Relaxed structures from a DFT study of Ga on Ni's site in Ni (Fm-3m)

They can include metastable forms and reference structures, such as a clean host or a free molecule. Learned potentials proposed many of the starting structures, and made any amorphous part.

A periodic cell (GaNi107, net moment 72.3 μB), relaxed in RPBE:
108
Lattice="0 -10.6589 0 -10.6589 0 0 0 0 -10.6589" pbc="T T T"
Ni -7.108 -8.883 -8.887
Ni -3.559 -8.882 -8.887
Ga -0.005 -8.882 -8.888
Ni -8.871 -7.09 -8.888
Ni -5.333 -7.105 -8.888
Ni -1.797 -7.09 -8.887
Ni -7.1 -5.319 -8.888
Ni -3.568 -5.319 -8.888
Ni -0.004 -5.327 -8.888
Ni -8.885 -3.553 -8.888
Ni -5.334 -3.553 -8.888
Ni -1.783 -3.553 -8.888
Ni -7.099 -1.787 -8.889
Ni -3.567 -1.787 -8.888
Ni -0.004 -1.779 -8.888
Ni -8.871 -0.016 -8.888
Ni -5.333 -0.002 -8.888
Ni -1.796 -0.017 -8.887
Ni -8.871 -8.884 -7.097
Ni -5.332 -8.882 -7.111
Ni -1.797 -8.883 -7.095
Ni -7.107 -7.104 -7.11
Ni -3.559 -7.104 -7.109
Ni -0.005 -7.09 -7.096
Ni -8.884 -5.327 -7.11
Ni -5.334 -5.329 -7.109
Ni -1.783 -5.327 -7.109
Ni -7.11 -3.553 -7.109
Ni -3.558 -3.553 -7.109
Ni -0.004 -3.553 -7.11
Ni -8.884 -1.779 -7.11
Ni -5.333 -1.777 -7.109
Ni -1.783 -1.779 -7.11
Ni -7.107 -0.002 -7.109
Ni -3.559 -0.002 -7.109
Ni -0.004 -0.016 -7.097
Ni -7.099 -8.883 -5.325
Ni -3.567 -8.883 -5.325
Ni -0.004 -8.883 -5.333
Ni -8.885 -7.103 -5.333
Ni -5.334 -7.103 -5.335
Ni -1.783 -7.103 -5.333
Ni -7.109 -5.329 -5.335
Ni -3.558 -5.329 -5.334
Ni -0.004 -5.319 -5.325
Ni -8.883 -3.552 -5.335
Ni -5.334 -3.553 -5.334
Ni -1.784 -3.553 -5.334
Ni -7.109 -1.777 -5.335
Ni -3.558 -1.777 -5.334
Ni -0.003 -1.788 -5.325
Ni -8.884 -0.002 -5.333
Ni -5.333 -0.003 -5.335
Ni -1.783 -0.002 -5.332
Ni -8.885 -8.882 -3.559
Ni -5.334 -8.883 -3.559
Ni -1.782 -8.882 -3.559
Ni -7.109 -7.103 -3.559
Ni -3.558 -7.103 -3.559
Ni -0.003 -7.105 -3.559
Ni -8.883 -5.329 -3.559
Ni -5.334 -5.329 -3.559
Ni -1.784 -5.329 -3.559
Ni -7.109 -3.553 -3.559
Ni -3.558 -3.553 -3.559
Ni -0.004 -3.553 -3.559
Ni -8.883 -1.777 -3.559
Ni -5.334 -1.778 -3.559
Ni -1.784 -1.777 -3.559
Ni -7.109 -0.003 -3.559
Ni -3.558 -0.003 -3.559
Ni -0.004 -0.002 -3.559
Ni -7.099 -8.882 -1.793
Ni -3.567 -8.882 -1.793
Ni -0.004 -8.882 -1.784
Ni -8.884 -7.104 -1.784
Ni -5.333 -7.103 -1.783
Ni -1.783 -7.104 -1.785
Ni -7.109 -5.33 -1.783
Ni -3.558 -5.329 -1.783
Ni -0.004 -5.319 -1.793
Ni -8.883 -3.554 -1.783
Ni -5.334 -3.553 -1.784
Ni -1.784 -3.553 -1.783
Ni -7.109 -1.777 -1.783
Ni -3.558 -1.777 -1.783
Ni -0.004 -1.787 -1.793
Ni -8.884 -0.003 -1.784
Ni -5.333 -0.003 -1.783
Ni -1.782 -0.003 -1.785
Ni -8.871 -8.882 -0.021
Ni -5.333 -8.883 -0.007
Ni -1.796 -8.882 -0.023
Ni -7.108 -7.104 -0.008
Ni -3.559 -7.104 -0.008
Ni -0.003 -7.09 -0.022
Ni -8.884 -5.327 -0.008
Ni -5.334 -5.329 -0.009
Ni -1.783 -5.327 -0.008
Ni -7.109 -3.554 -0.009
Ni -3.558 -3.553 -0.009
Ni -0.004 -3.554 -0.008
Ni -8.884 -1.779 -0.008
Ni -5.333 -1.777 -0.009
Ni -1.783 -1.779 -0.009
Ni -7.107 -0.003 -0.009
Ni -3.559 -0.002 -0.008
Ni -0.004 -0.017 -0.022

A periodic cell (GaNi107, net moment 68.7 μB), relaxed in RPBE:
108
Lattice="0 -10.6589 0 -10.6589 0 0 0 0 -10.6589" pbc="T T T"
Ni -7.104 -8.882 -8.882
Ni -3.555 -8.882 -8.882
Ga 0 -8.882 -8.882
Ni -8.867 -7.09 -8.882
Ni -5.329 -7.104 -8.882
Ni -1.792 -7.09 -8.882
Ni -7.095 -5.319 -8.882
Ni -3.564 -5.319 -8.882
Ni 0 -5.327 -8.882
Ni -8.881 -3.553 -8.882
Ni -5.329 -3.553 -8.882
Ni -1.778 -3.553 -8.882
Ni -7.095 -1.787 -8.882
Ni -3.564 -1.787 -8.882
Ni 0 -1.779 -8.882
Ni -8.867 -0.016 -8.882
Ni -5.329 -0.001 -8.882
Ni -1.792 -0.016 -8.882
Ni -8.867 -8.882 -7.09
Ni -5.329 -8.882 -7.104
Ni -1.792 -8.882 -7.09
Ni -7.104 -7.104 -7.104
Ni -3.555 -7.104 -7.104
Ni 0 -7.09 -7.09
Ni -8.88 -5.327 -7.104
Ni -5.329 -5.329 -7.103
Ni -1.779 -5.327 -7.104
Ni -7.105 -3.553 -7.103
Ni -3.554 -3.553 -7.103
Ni 0 -3.553 -7.104
Ni -8.88 -1.779 -7.104
Ni -5.329 -1.777 -7.103
Ni -1.779 -1.779 -7.104
Ni -7.104 -0.002 -7.104
Ni -3.555 -0.002 -7.104
Ni 0 -0.016 -7.09
Ni -7.095 -8.882 -5.319
Ni -3.564 -8.882 -5.319
Ni 0 -8.882 -5.327
Ni -8.88 -7.104 -5.327
Ni -5.329 -7.103 -5.329
Ni -1.779 -7.104 -5.327
Ni -7.105 -5.329 -5.329
Ni -3.554 -5.329 -5.329
Ni 0 -5.319 -5.319
Ni -8.879 -3.553 -5.329
Ni -5.329 -3.553 -5.328
Ni -1.78 -3.553 -5.329
Ni -7.105 -1.777 -5.329
Ni -3.554 -1.777 -5.329
Ni 0 -1.787 -5.319
Ni -8.88 -0.002 -5.327
Ni -5.329 -0.003 -5.329
Ni -1.779 -0.002 -5.327
Ni -8.881 -8.882 -3.553
Ni -5.329 -8.882 -3.553
Ni -1.778 -8.882 -3.553
Ni -7.105 -7.103 -3.553
Ni -3.554 -7.103 -3.553
Ni 0 -7.104 -3.553
Ni -8.879 -5.329 -3.553
Ni -5.329 -5.328 -3.553
Ni -1.78 -5.329 -3.553
Ni -7.105 -3.553 -3.553
Ni -3.554 -3.553 -3.553
Ni 0 -3.553 -3.553
Ni -8.879 -1.777 -3.553
Ni -5.329 -1.778 -3.553
Ni -1.78 -1.777 -3.553
Ni -7.105 -0.003 -3.553
Ni -3.554 -0.003 -3.553
Ni 0 -0.001 -3.553
Ni -7.095 -8.882 -1.787
Ni -3.564 -8.882 -1.787
Ni 0 -8.882 -1.779
Ni -8.88 -7.104 -1.779
Ni -5.329 -7.103 -1.777
Ni -1.779 -7.104 -1.779
Ni -7.105 -5.329 -1.777
Ni -3.554 -5.329 -1.777
Ni 0 -5.319 -1.787
Ni -8.879 -3.553 -1.777
Ni -5.329 -3.553 -1.778
Ni -1.78 -3.553 -1.777
Ni -7.105 -1.777 -1.777
Ni -3.554 -1.777 -1.777
Ni 0 -1.787 -1.787
Ni -8.88 -0.002 -1.779
Ni -5.329 -0.003 -1.777
Ni -1.779 -0.002 -1.779
Ni -8.867 -8.882 -0.016
Ni -5.329 -8.882 -0.001
Ni -1.792 -8.882 -0.016
Ni -7.104 -7.104 -0.002
Ni -3.555 -7.104 -0.002
Ni 0 -7.09 -0.016
Ni -8.88 -5.327 -0.002
Ni -5.329 -5.329 -0.003
Ni -1.779 -5.327 -0.002
Ni -7.105 -3.553 -0.003
Ni -3.554 -3.553 -0.003
Ni 0 -3.553 -0.001
Ni -8.88 -1.779 -0.002
Ni -5.329 -1.777 -0.003
Ni -1.779 -1.779 -0.002
Ni -7.104 -0.002 -0.002
Ni -3.555 -0.002 -0.002
Ni 0 -0.016 -0.016

A periodic cell (GaNi107, net moment 65.1 μB), relaxed in PBEsol:
108
Lattice="0 -10.388 0 -10.388 0 0 0 0 -10.388" pbc="T T T"
Ni -6.923 -8.657 -8.657
Ni -3.465 -8.657 -8.657
Ga 0 -8.657 -8.657
Ni -8.641 -6.91 -8.657
Ni -5.194 -6.924 -8.657
Ni -1.747 -6.91 -8.657
Ni -6.916 -5.185 -8.657
Ni -3.472 -5.185 -8.657
Ni 0 -5.192 -8.657
Ni -8.655 -3.463 -8.657
Ni -5.194 -3.463 -8.657
Ni -1.733 -3.463 -8.657
Ni -6.916 -1.741 -8.657
Ni -3.472 -1.741 -8.657
Ni 0 -1.734 -8.657
Ni -8.641 -0.016 -8.657
Ni -5.194 -0.002 -8.657
Ni -1.747 -0.016 -8.657
Ni -8.641 -8.657 -6.91
Ni -5.194 -8.657 -6.924
Ni -1.747 -8.657 -6.91
Ni -6.923 -6.923 -6.923
Ni -3.465 -6.923 -6.923
Ni 0 -6.91 -6.91
Ni -8.655 -5.192 -6.923
Ni -5.194 -5.193 -6.922
Ni -1.734 -5.192 -6.923
Ni -6.925 -3.463 -6.922
Ni -3.463 -3.463 -6.922
Ni 0 -3.463 -6.924
Ni -8.655 -1.734 -6.923
Ni -5.194 -1.732 -6.922
Ni -1.734 -1.734 -6.923
Ni -6.923 -0.002 -6.923
Ni -3.465 -0.002 -6.923
Ni 0 -0.016 -6.91
Ni -6.916 -8.657 -5.185
Ni -3.472 -8.657 -5.185
Ni 0 -8.657 -5.192
Ni -8.655 -6.923 -5.192
Ni -5.194 -6.922 -5.193
Ni -1.734 -6.923 -5.192
Ni -6.925 -5.193 -5.193
Ni -3.463 -5.193 -5.193
Ni 0 -5.185 -5.185
Ni -8.653 -3.463 -5.193
Ni -5.194 -3.463 -5.193
Ni -1.735 -3.463 -5.193
Ni -6.925 -1.732 -5.193
Ni -3.463 -1.732 -5.193
Ni 0 -1.741 -5.185
Ni -8.655 -0.002 -5.192
Ni -5.194 -0.003 -5.193
Ni -1.734 -0.002 -5.192
Ni -8.655 -8.657 -3.463
Ni -5.194 -8.657 -3.463
Ni -1.733 -8.657 -3.463
Ni -6.925 -6.922 -3.463
Ni -3.463 -6.922 -3.463
Ni 0 -6.924 -3.463
Ni -8.653 -5.193 -3.463
Ni -5.194 -5.193 -3.463
Ni -1.735 -5.193 -3.463
Ni -6.924 -3.463 -3.463
Ni -3.464 -3.463 -3.463
Ni 0 -3.463 -3.463
Ni -8.653 -1.732 -3.463
Ni -5.194 -1.733 -3.463
Ni -1.735 -1.732 -3.463
Ni -6.925 -0.003 -3.463
Ni -3.463 -0.003 -3.463
Ni 0 -0.002 -3.463
Ni -6.916 -8.657 -1.741
Ni -3.472 -8.657 -1.741
Ni 0 -8.657 -1.734
Ni -8.655 -6.923 -1.734
Ni -5.194 -6.922 -1.732
Ni -1.734 -6.923 -1.734
Ni -6.925 -5.193 -1.732
Ni -3.463 -5.193 -1.732
Ni 0 -5.185 -1.741
Ni -8.653 -3.463 -1.732
Ni -5.194 -3.463 -1.733
Ni -1.735 -3.463 -1.732
Ni -6.925 -1.732 -1.732
Ni -3.463 -1.732 -1.732
Ni 0 -1.741 -1.741
Ni -8.655 -0.002 -1.734
Ni -5.194 -0.003 -1.732
Ni -1.734 -0.002 -1.734
Ni -8.641 -8.657 -0.016
Ni -5.194 -8.657 -0.002
Ni -1.747 -8.657 -0.016
Ni -6.923 -6.923 -0.002
Ni -3.465 -6.923 -0.002
Ni 0 -6.91 -0.016
Ni -8.655 -5.192 -0.002
Ni -5.194 -5.193 -0.003
Ni -1.734 -5.192 -0.002
Ni -6.925 -3.463 -0.003
Ni -3.463 -3.463 -0.003
Ni 0 -3.463 -0.002
Ni -8.655 -1.734 -0.002
Ni -5.194 -1.732 -0.003
Ni -1.734 -1.734 -0.002
Ni -6.923 -0.002 -0.002
Ni -3.465 -0.002 -0.002
Ni 0 -0.016 -0.016
